Relaxed structures from a DFT study of an O vacancy near the interface of amorphous HfO2 on amorphous InGaZnO4

They can include metastable forms and reference structures, such as a clean host or a free molecule. Learned potentials proposed many of the starting structures, and made any amorphous part.

A reaction's end (Ga20H2Hf40In20O159Zn20), relaxed in r2SCAN:
261
Lattice="11 0 0 0 11 0 0 0 26.3517" pbc="T T T"
O 7.834 1.019 0.109
H 4.267 1.42 0.051
In 1.709 9.296 0.247
H 4.564 0.788 0.429
O 4.397 5.678 0.423
O 3.426 8.213 0.578
Ga 0.917 4.336 0.723
In 9.481 2.208 0.904
O 10.414 5.622 0.899
O 0.188 7.993 1.115
Zn 5.248 2.657 1.177
O 7.687 9.757 1.506
O 7.213 5.507 1.711
Zn 6.99 7.622 1.674
In 4.84 9.781 1.66
In 9.727 9.582 1.893
O 0.751 10.342 1.851
Zn 7.214 0.615 2.041
In 1.886 1.09 2.004
O 0.776 2.881 2.015
O 1.885 5.405 1.964
Ga 9.028 5.565 2.249
In 3.689 6.674 2.168
O 3.675 2.251 2.264
O 6.695 2.553 2.378
O 8.816 7.501 2.372
Ga 0.68 6.795 2.464
O 9.207 0.916 2.688
O 9.25 3.719 2.666
O 5.337 7.896 2.771
Zn 2.961 3.882 2.948
O 3.18 10.527 2.896
Zn 6.336 4.372 3.089
O 2.007 7.882 3.085
O 5.923 0.01 3.47
O 4.55 4.969 3.487
Ga 1.609 9.643 3.606
O 10.499 5.977 3.66
Zn 4.265 0.981 3.755
In 0.111 3.887 3.818
Zn 8.176 2.468 3.875
O 10.377 9.34 3.959
O 1.2 0.699 4.131
O 7.64 6.02 4.524
In 9.136 7.641 4.542
In 10.186 0.423 4.63
O 1.998 4.079 4.623
In 5.762 7.271 4.736
Ga 6.862 10.438 4.899
O 6.786 3.34 5.044
O 3.656 6.888 4.979
O 7.304 8.7 5.009
O 10.188 2.702 5.228
O 8.193 0.732 5.3
O 3.741 1.783 5.426
O 2.044 9.478 5.464
In 3.66 4.879 5.584
Ga 7.262 4.88 5.927
In 2.02 0.682 6.113
Zn 5.436 2.215 6.083
Ga 2.995 8.071 6.168
O 5.639 5.677 6.332
O 5.988 0.141 6.387
O 9.918 7.568 6.496
O 10.96 10.797 6.533
O 4.756 8.531 6.74
Zn 0.385 8.857 6.796
Ga 10.629 3.117 6.971
Ga 7.737 1.036 7.137
O 8.341 4.952 7.417
O 1.822 7.494 7.448
O 0.075 4.827 7.462
Ga 4.87 10.197 7.508
O 0.997 1.985 7.627
O 3.281 4.545 7.603
Ga 9.764 6.156 7.618
O 6.461 2.32 7.723
Zn 5.551 7.023 7.746
O 3.13 10.77 7.727
O 9.194 2.228 7.804
Zn 1.745 5.664 8.118
O 8.452 10.657 8.13
In 10.402 0.453 8.472
O 7.2 7.307 8.7
In 7.795 3.521 8.946
O 0.578 9.586 8.866
O 5.732 10.454 9.091
Zn 2.016 2.324 9.187
Ga 4.197 4.571 9.282
O 4.513 6.48 9.278
In 7.554 9.226 9.283
Ga 2.363 10.032 9.269
O 10.248 6.73 9.358
Zn 5.495 1.443 9.464
O 3.927 2.713 9.571
O 6.09 4.507 10.035
O 3.632 8.937 10.002
O 2.405 5.429 10.133
Ga 10.887 8.387 10.104
O 2.147 0.504 10.301
O 7.18 1.991 10.285
O 10.1 0.98 10.441
O 9.024 4.008 10.597
In 6.327 6.622 10.567
Ga 3.151 7.177 10.556
O 9.258 9.079 10.631
Ga 9.627 5.732 10.8
O 1.329 2.797 10.964
O 1.388 7.927 11.088
O 6.472 8.792 11.106
Ga 4.915 9.886 11.094
O 5.062 0.714 11.339
In 8.309 0.665 11.361
Zn 0.653 0.615 11.586
In 3.379 1.866 11.59
O 8.173 6.462 11.637
Zn 6.756 3.346 11.72
Ga 1.7 4.448 11.658
O 10.995 5.249 11.922
O 4.541 6.768 11.902
O 3.479 3.935 12.173
In 9.873 3.237 12.434
In 8.561 8.461 12.571
O 0.256 9.944 12.559
O 4.208 9.434 12.762
O 7.925 2.177 12.892
Ga 4.464 5.241 12.894
Ga 1.04 8.324 12.971
O 8.04 10.514 13.021
O 10.751 1.552 13.202
O 6.188 4.541 13.155
O 2.603 1.005 13.312
O 1.998 6.675 13.441
O 10.371 7.493 13.384
Zn 5.49 8.252 13.449
O 1.136 3.91 13.596
Zn 7.755 5.806 13.735
O 7.191 7.634 13.859
Zn 10.251 10.714 13.949
O 9.366 4.6 13.986
Hf 0.2 5.724 14.137
Zn 3.265 10.319 14.14
Hf 1.403 2.114 14.462
Hf 7.403 0.962 14.609
O 4.25 5.503 14.726
O 1.834 8.844 14.726
O 5.635 2.241 15.035
Hf 2.978 7.117 15.254
O 4.688 8.213 15.291
Hf 5.666 4.218 15.384
O 8.945 10.865 15.381
O 0.646 0.304 15.505
O 8.404 2.343 15.725
O 7.328 5.205 15.706
O 6.073 10.813 15.7
O 2.86 2.608 15.83
O 1.628 5.644 15.823
O 0.061 2.775 15.928
O 10.178 6 15.926
O 3.324 10.73 16.038
Hf 9.184 4.244 16.195
Hf 4.511 1.246 16.497
Hf 9.977 1.133 16.57
Hf 5.842 9.011 16.737
Hf 1.282 9.72 16.688
O 7.513 8.004 16.907
O 2.394 7.834 17.117
O 10.798 8.234 17.121
O 5.36 4.228 17.311
Hf 0.594 6.39 17.449
Hf 1.754 3.327 17.47
O 10.875 4.311 17.653
O 10.468 10.576 17.8
O 5.086 7.367 17.861
O 5.848 1.438 18.008
O 8.3 4.559 17.967
Hf 6.752 6.072 18.102
Hf 9.029 8.713 18.12
O 3.459 2.24 18.239
O 9.314 1.931 18.315
O 2.232 10.232 18.321
O 2.11 5.112 18.541
O 5.084 9.883 18.476
O 7.938 10.356 18.53
O 1.012 1.955 18.649
Hf 3.531 8.461 18.948
Hf 5.215 3.174 19.121
O 8.129 7.127 19.174
Hf 9.819 3.72 19.3
O 10.575 6.088 19.318
Hf 9.666 0.358 19.641
O 1.642 7.723 19.641
Hf 6.301 0.21 19.712
Hf 2.549 0.802 19.653
O 5.832 5.256 19.658
O 9.966 8.961 19.951
O 6.814 2.436 20.167
O 4.542 1.221 20.336
Hf 1.384 5.72 20.363
O 0.519 0.133 20.597
O 8.621 4.689 20.553
O 4.247 7.542 20.595
O 2.986 9.862 20.563
O 4.143 3.782 20.742
O 0.42 3.991 20.712
O 9.669 2.153 20.793
O 8.087 0.135 20.896
Hf 9.254 6.595 20.903
Hf 0.805 9.078 20.994
O 2.264 1.953 21.353
O 5.98 9.858 21.391
Hf 4.693 5.665 21.535
O 0.157 6.991 21.734
Hf 7.537 3.422 21.754
O 7.898 7.753 21.808
Hf 0.381 2.19 21.862
O 2.557 5.897 21.959
O 6.526 5.104 22.248
Hf 4.199 9.113 22.168
Hf 4.114 2.301 22.271
Hf 7.915 9.707 22.337
O 2.075 8.645 22.558
O 10.038 9.537 22.552
O 4.02 0.153 22.752
O 6.134 2.289 22.907
O 8.969 5.597 22.859
O 5.117 7.297 22.996
O 4.165 4.236 23.157
O 0.581 0.774 23.435
O 8.641 2.858 23.353
Hf 1.535 6.93 23.43
O 0.356 3.349 23.513
Hf 7.237 6.661 23.513
O 8.399 0.04 24.029
O 7.235 8.711 24.034
O 3.193 2.067 24.201
Hf 9.672 4.383 24.371
O 3.97 9.161 24.397
Hf 10.356 10.393 24.358
O 0.109 5.979 24.588
O 2.977 6.271 24.648
Hf 3.983 0.152 24.71
Hf 7.217 1.988 24.691
O 5.882 5.782 24.831
O 5.955 0.278 24.924
O 0.611 8.598 24.856
Hf 1.156 2.031 24.998
Hf 3.985 4.372 25.119
O 8.498 6.283 25.25
Hf 4.604 7.393 25.306
O 5.587 3.135 25.708
O 8.24 3.567 25.71
Hf 10.173 7.242 25.845
O 9.308 9.188 25.842
Hf 7.324 9.908 25.754
O 10.689 0.821 25.882
O 10.761 3.357 25.947
O 2.279 0.297 25.991
O 2.288 3.63 26.005
Zn 6.932 4.967 26.244
O 6.184 8.242 26.329

A reaction's end (Ga20H2Hf40In20O159Zn20), relaxed in r2SCAN:
261
Lattice="11 0 0 0 11 0 0 0 26.3517" pbc="T T T"
O 7.86 1.029 0.093
O 6.118 8.361 0.077
In 1.716 9.286 0.238
O 4.39 5.728 0.428
Ga 0.919 4.332 0.729
O 3.463 8.28 0.661
H 5.306 10.854 0.725
In 9.519 2.208 0.882
O 10.415 5.611 0.921
Zn 5.144 2.204 0.973
O 0.212 7.971 1.125
O 7.681 9.78 1.531
Zn 6.994 7.516 1.615
O 7.191 5.455 1.699
In 4.852 9.582 1.835
In 1.889 1.063 1.916
In 9.721 9.551 1.882
O 0.743 10.317 1.853
O 0.717 2.844 1.988
O 1.868 5.366 2.006
Zn 7.247 0.616 2.055
In 3.658 6.615 2.194
O 3.608 2.195 2.335
O 6.544 2.453 2.274
Ga 9.004 5.534 2.252
O 8.8 7.471 2.34
Ga 0.662 6.768 2.48
O 9.207 0.936 2.698
O 9.208 3.695 2.664
O 5.365 7.778 2.795
O 3.207 10.461 2.838
Zn 6.201 4.235 2.913
Zn 2.945 3.825 2.984
O 1.996 7.844 3.116
O 5.875 10.897 3.436
O 4.526 4.934 3.494
Ga 1.622 9.63 3.589
Zn 4.241 0.95 3.748
O 10.474 5.947 3.666
Zn 8.154 2.442 3.834
In 0.093 3.856 3.802
O 10.339 9.312 3.947
O 1.225 0.628 4.109
O 7.662 5.999 4.541
In 9.127 7.616 4.541
In 10.193 0.399 4.614
O 1.966 4.054 4.649
In 5.785 7.188 4.766
Ga 6.849 10.391 4.88
O 6.778 3.27 4.997
O 3.674 6.846 4.986
O 7.289 8.657 5.007
O 10.204 2.652 5.218
O 8.181 0.678 5.273
O 3.737 1.744 5.432
O 2.071 9.447 5.448
In 3.643 4.837 5.598
Ga 7.268 4.804 5.885
In 2.02 0.636 6.108
Zn 5.437 2.169 6.075
Ga 3.004 8.036 6.164
O 5.644 5.593 6.337
O 5.974 0.099 6.361
O 9.918 7.538 6.494
O 10.965 10.76 6.517
O 4.766 8.477 6.75
Zn 0.389 8.82 6.792
Ga 10.64 3.079 6.96
Ga 7.743 0.993 7.114
O 8.339 4.902 7.388
O 1.821 7.46 7.434
O 0.07 4.79 7.46
Ga 4.876 10.152 7.501
O 1.002 1.944 7.624
O 3.268 4.512 7.614
Ga 9.753 6.118 7.604
O 6.472 2.278 7.704
Zn 5.569 6.96 7.742
O 3.136 10.726 7.723
O 9.199 2.186 7.784
Zn 1.734 5.636 8.125
O 8.459 10.614 8.105
In 10.405 0.416 8.462
O 7.212 7.269 8.699
In 7.803 3.486 8.932
O 0.587 9.557 8.857
O 5.747 10.425 9.074
Zn 2.028 2.292 9.178
Ga 4.199 4.542 9.286
O 4.518 6.449 9.276
O 10.254 6.698 9.344
In 7.561 9.194 9.274
Ga 2.371 10.003 9.272
Zn 5.503 1.407 9.454
O 3.939 2.681 9.564
O 6.099 4.48 10.026
O 3.643 8.91 10.006
O 2.402 5.408 10.131
Ga 10.893 8.354 10.092
O 2.155 0.477 10.299
O 7.183 1.967 10.278
O 10.099 0.951 10.429
O 9.028 3.983 10.586
In 6.332 6.596 10.57
Ga 3.156 7.151 10.556
O 9.267 9.051 10.622
Ga 9.633 5.706 10.79
O 1.345 2.769 10.957
O 1.393 7.912 11.083
O 6.483 8.771 11.1
Ga 4.922 9.854 11.103
O 5.07 0.682 11.328
In 8.311 0.648 11.362
Zn 0.654 0.61 11.576
In 3.392 1.841 11.586
O 8.183 6.44 11.633
Zn 6.757 3.334 11.709
Ga 1.707 4.42 11.656
O 0 5.224 11.916
O 4.546 6.75 11.895
O 3.498 3.918 12.152
In 9.868 3.228 12.438
In 8.575 8.447 12.567
O 0.271 9.944 12.564
O 4.221 9.416 12.776
O 7.93 2.167 12.887
Ga 4.467 5.227 12.895
Ga 1.052 8.322 12.97
O 8.059 10.502 13.027
O 6.192 4.529 13.149
O 10.771 1.553 13.199
O 2.631 1.002 13.324
O 2.009 6.681 13.446
O 10.384 7.483 13.373
Zn 5.506 8.244 13.473
O 1.171 3.912 13.591
Zn 7.764 5.789 13.72
O 7.206 7.619 13.852
O 9.385 4.594 13.986
Zn 10.271 10.715 13.956
Hf 0.216 5.718 14.133
Zn 3.28 10.313 14.154
Hf 1.425 2.115 14.464
Hf 7.421 0.965 14.62
O 4.258 5.508 14.724
O 1.845 8.849 14.734
O 5.654 2.252 15.052
Hf 2.985 7.124 15.265
O 4.701 8.212 15.311
Hf 5.675 4.228 15.394
O 8.969 10.878 15.388
O 0.668 0.312 15.514
O 8.425 2.351 15.724
O 7.345 5.201 15.685
O 6.09 10.822 15.71
O 2.877 2.616 15.833
O 1.64 5.644 15.829
O 0.084 2.792 15.924
O 10.192 6.008 15.917
O 3.348 10.729 16.053
Hf 9.19 4.257 16.198
Hf 4.523 1.259 16.508
Hf 10.001 1.152 16.576
Hf 1.295 9.725 16.703
Hf 5.84 9.03 16.76
O 7.513 8.031 16.919
O 2.397 7.841 17.128
O 10.801 8.247 17.126
O 5.379 4.263 17.325
Hf 0.597 6.401 17.449
Hf 1.762 3.345 17.468
O 10.878 4.326 17.657
O 10.475 10.59 17.81
O 5.088 7.391 17.89
O 5.853 1.459 18.019
O 8.304 4.593 17.967
Hf 6.751 6.097 18.131
Hf 9.036 8.737 18.13
O 3.469 2.271 18.246
O 9.326 1.961 18.311
O 2.242 10.242 18.337
O 2.112 5.133 18.547
O 5.096 9.908 18.504
O 7.949 10.383 18.547
O 1.024 1.956 18.628
Hf 3.541 8.483 18.985
Hf 5.217 3.201 19.134
O 8.129 7.159 19.188
Hf 9.816 3.758 19.308
O 10.583 6.111 19.323
Hf 9.666 0.391 19.64
Hf 6.306 0.237 19.733
Hf 2.56 0.826 19.655
O 5.845 5.282 19.685
O 1.657 7.751 19.668
O 9.977 8.957 19.962
O 6.828 2.469 20.161
O 4.551 1.255 20.344
Hf 1.389 5.745 20.37
O 0.514 0.16 20.602
O 8.626 4.736 20.564
O 4.26 7.581 20.63
O 2.991 9.905 20.594
O 0.427 4.01 20.706
O 9.671 2.183 20.785
O 4.154 3.822 20.761
O 8.101 0.153 20.912
Hf 9.262 6.648 20.914
Hf 0.806 9.107 21.015
O 2.269 1.983 21.341
O 5.984 9.905 21.429
Hf 4.689 5.71 21.567
O 0.168 7.016 21.744
Hf 0.386 2.206 21.849
Hf 7.521 3.474 21.751
O 7.898 7.796 21.827
O 2.558 5.922 21.974
Hf 4.192 9.193 22.227
Hf 4.114 2.337 22.285
O 6.526 5.157 22.279
Hf 7.916 9.744 22.364
O 2.082 8.68 22.586
O 10.06 9.546 22.559
O 4.037 0.217 22.801
O 6.136 2.327 22.886
O 8.986 5.649 22.869
O 5.097 7.365 23.041
O 4.171 4.287 23.185
O 8.633 2.906 23.338
O 0.581 0.797 23.431
Hf 1.539 6.956 23.442
O 0.361 3.372 23.495
Hf 7.261 6.697 23.536
O 8.444 0.044 24.032
O 7.248 8.729 24.087
O 3.158 2.119 24.179
Hf 9.689 4.404 24.365
Hf 10.383 10.409 24.362
O 3.974 9.25 24.479
O 0.123 5.993 24.603
Hf 7.221 2.039 24.683
O 2.979 6.334 24.683
Hf 4.012 0.266 24.794
O 6.008 0.311 24.88
O 5.911 5.881 24.871
O 0.612 8.599 24.866
Hf 1.167 2.071 24.98
Hf 4.005 4.401 25.152
O 8.509 6.299 25.269
Hf 4.609 7.446 25.303
O 5.689 3.247 25.631
O 8.311 3.566 25.725
Hf 7.348 9.96 25.774
O 10.711 0.844 25.885
O 10.79 3.382 25.92
Hf 10.179 7.241 25.862
O 9.331 9.211 25.886
O 2.27 0.29 26.027
O 2.303 3.661 26.016
Zn 6.904 4.883 26.232
H 4.182 1.451 26.345

A reaction's end (Ga20Hf40In20O159Zn20), relaxed in r2SCAN:
259
Lattice="11 0 0 0 11 0 0 0 26.3517" pbc="T T T"
O 6.131 8.368 0.007
O 7.914 1.031 0.073
In 1.701 9.342 0.234
O 4.378 5.763 0.433
O 3.454 8.335 0.605
Ga 0.879 4.348 0.703
In 9.538 2.177 0.937
O 10.381 5.626 0.921
Zn 5.203 1.916 1.028
O 0.204 7.993 1.108
O 7.708 9.765 1.484
In 4.833 9.903 1.645
O 7.198 5.556 1.714
Zn 6.987 7.686 1.682
O 1.879 5.407 1.929
In 9.743 9.566 1.912
O 0.746 10.343 1.85
In 1.883 1.087 1.993
O 0.711 2.858 1.972
Zn 7.25 0.584 2.058
O 3.653 2.213 2.231
In 3.669 6.754 2.183
O 6.64 2.487 2.284
Ga 8.992 5.572 2.322
O 8.818 7.522 2.387
Ga 0.666 6.776 2.452
O 9.21 0.899 2.696
O 9.218 3.711 2.678
Zn 3.006 3.901 2.848
Zn 6.157 4.26 2.769
O 5.336 7.968 2.76
O 3.181 10.509 2.902
O 1.982 7.871 3.096
O 4.555 5.015 3.434
O 5.923 10.994 3.496
Ga 1.603 9.643 3.617
O 10.502 5.962 3.666
Zn 4.253 0.98 3.766
Zn 8.086 2.48 3.819
In 0.12 3.867 3.807
O 10.392 9.344 3.972
O 1.202 0.68 4.13
O 2.038 4.063 4.539
O 7.71 6.016 4.51
In 10.184 0.441 4.647
In 9.156 7.651 4.57
In 5.795 7.225 4.681
Ga 6.856 10.412 4.924
O 3.677 6.887 4.953
O 7.307 8.676 5.018
O 6.773 3.276 5.057
O 10.23 2.684 5.234
O 8.191 0.705 5.307
O 3.736 1.77 5.439
In 3.669 4.868 5.544
O 2.058 9.468 5.47
Ga 7.277 4.84 5.862
In 2.022 0.666 6.12
Zn 5.432 2.192 6.101
Ga 3.02 8.059 6.16
O 5.66 5.66 6.279
O 5.987 0.121 6.408
O 9.933 7.568 6.516
O 10.97 10.787 6.539
O 4.765 8.512 6.754
Zn 0.41 8.846 6.805
Ga 10.636 3.105 6.978
Ga 7.739 1.024 7.138
O 8.337 4.931 7.384
O 1.842 7.479 7.435
O 0.079 4.819 7.456
Ga 4.872 10.172 7.526
O 1.002 1.973 7.638
O 3.3 4.54 7.571
Ga 9.754 6.138 7.612
O 6.459 2.296 7.741
Zn 5.578 6.987 7.714
O 3.136 10.759 7.738
O 9.198 2.215 7.802
Zn 1.756 5.649 8.095
O 8.456 10.648 8.138
In 10.406 0.441 8.476
O 7.214 7.286 8.692
In 7.797 3.516 8.934
O 0.588 9.572 8.869
O 5.739 10.434 9.107
Zn 2.023 2.305 9.194
Ga 4.204 4.559 9.261
O 4.525 6.467 9.256
In 7.564 9.205 9.279
Ga 2.37 10.02 9.278
O 10.249 6.713 9.353
Zn 5.505 1.432 9.466
O 3.931 2.705 9.566
O 6.096 4.495 10.024
O 3.64 8.923 10.005
O 2.414 5.412 10.116
Ga 10.894 8.365 10.099
O 2.158 0.491 10.311
O 7.19 1.987 10.289
O 10.106 0.968 10.446
Ga 3.161 7.16 10.538
O 9.033 3.994 10.588
In 6.331 6.607 10.555
O 9.268 9.062 10.629
Ga 9.633 5.718 10.796
O 1.332 2.783 10.969
O 1.396 7.909 11.083
O 6.485 8.774 11.107
Ga 4.93 9.874 11.091
O 5.073 0.705 11.34
In 8.311 0.654 11.36
Zn 0.66 0.604 11.587
In 3.391 1.856 11.592
Ga 1.708 4.438 11.647
O 8.177 6.444 11.634
Zn 6.764 3.336 11.716
O 0.005 5.238 11.916
O 4.545 6.754 11.887
O 3.483 3.926 12.17
In 9.884 3.224 12.426
In 8.564 8.446 12.566
O 0.272 9.936 12.563
O 4.225 9.426 12.764
O 7.935 2.167 12.894
Ga 4.469 5.233 12.889
Ga 1.049 8.312 12.966
O 8.053 10.502 13.022
O 10.763 1.543 13.206
O 6.19 4.527 13.15
O 2.622 0.999 13.32
O 2.006 6.669 13.443
O 10.378 7.481 13.377
Zn 5.503 8.244 13.454
O 1.148 3.903 13.594
Zn 7.762 5.79 13.72
O 7.199 7.619 13.858
Zn 10.259 10.704 13.948
O 9.377 4.588 13.98
Hf 0.208 5.713 14.132
Zn 3.275 10.309 14.141
Hf 1.415 2.109 14.46
Hf 7.414 0.958 14.61
O 4.256 5.501 14.721
O 1.843 8.837 14.729
O 5.644 2.239 15.041
Hf 2.983 7.111 15.258
O 4.694 8.206 15.297
Hf 5.669 4.215 15.385
O 8.957 10.862 15.382
O 0.658 0.299 15.509
O 8.417 2.338 15.723
O 7.336 5.193 15.691
O 6.081 10.812 15.705
O 2.87 2.605 15.832
O 1.635 5.635 15.826
O 0.076 2.775 15.928
O 10.185 5.995 15.92
O 3.336 10.722 16.043
Hf 9.184 4.243 16.192
Hf 4.516 1.245 16.498
Hf 9.99 1.133 16.568
Hf 5.84 9.014 16.743
Hf 1.289 9.713 16.689
O 7.509 8.006 16.908
O 2.396 7.829 17.122
O 10.799 8.231 17.12
O 5.371 4.239 17.318
Hf 0.595 6.386 17.446
Hf 1.754 3.326 17.466
O 10.873 4.309 17.654
O 10.468 10.572 17.801
O 5.083 7.371 17.876
O 5.848 1.444 18.012
O 8.298 4.565 17.965
Hf 6.742 6.072 18.115
Hf 9.028 8.715 18.116
O 3.461 2.251 18.244
O 9.316 1.934 18.308
O 2.235 10.226 18.326
O 2.107 5.111 18.546
O 5.085 9.888 18.486
O 7.937 10.358 18.531
O 1.015 1.942 18.634
Hf 3.532 8.461 18.961
Hf 5.21 3.179 19.129
O 8.125 7.131 19.175
Hf 9.81 3.727 19.298
O 10.574 6.089 19.316
Hf 9.665 0.363 19.633
Hf 2.552 0.804 19.649
Hf 6.298 0.216 19.713
O 5.828 5.26 19.672
O 1.647 7.724 19.651
O 9.962 8.948 19.951
O 6.816 2.444 20.164
O 4.543 1.234 20.337
Hf 1.38 5.722 20.366
O 0.515 0.134 20.594
O 8.617 4.698 20.559
O 4.25 7.548 20.617
O 2.992 9.873 20.572
O 0.417 3.99 20.707
O 9.669 2.155 20.782
O 4.145 3.796 20.767
O 8.09 0.137 20.895
Hf 9.252 6.606 20.897
Hf 0.796 9.08 20.998
O 2.262 1.959 21.343
O 5.983 9.863 21.399
Hf 4.68 5.674 21.561
O 0.152 6.987 21.734
Hf 7.527 3.429 21.754
O 7.889 7.753 21.81
Hf 0.378 2.191 21.852
O 2.552 5.892 21.97
Hf 4.192 9.134 22.181
Hf 4.104 2.319 22.28
O 6.513 5.111 22.266
Hf 7.917 9.709 22.329
O 10.056 9.525 22.539
O 2.075 8.645 22.557
O 4.042 0.171 22.757
O 6.125 2.299 22.901
O 8.956 5.605 22.864
O 5.109 7.317 23.03
O 4.161 4.244 23.214
O 8.64 2.845 23.338
O 0.589 0.777 23.428
Hf 1.533 6.933 23.439
O 0.345 3.353 23.503
Hf 7.228 6.672 23.513
O 8.413 0.021 24.011
O 7.236 8.713 24.04
O 3.146 2.048 24.173
Hf 9.658 4.377 24.347
Hf 10.372 10.39 24.34
O 3.946 9.212 24.413
O 0.1 5.978 24.593
Hf 4.002 0.198 24.718
Hf 7.192 2.023 24.703
O 2.97 6.32 24.669
O 5.871 5.788 24.862
O 0.626 8.608 24.855
O 5.962 0.285 24.956
Hf 1.163 2.049 24.988
Hf 4.024 4.372 25.189
O 8.48 6.331 25.255
Hf 4.587 7.427 25.315
O 5.471 2.949 25.726
O 8.168 3.623 25.651
Hf 7.376 9.929 25.731
O 9.334 9.189 25.834
O 10.765 0.785 25.885
O 10.715 3.35 25.931
Hf 10.178 7.24 25.853
O 2.261 3.67 25.979
O 2.389 0.374 26.085
Zn 7.001 5.062 26.245
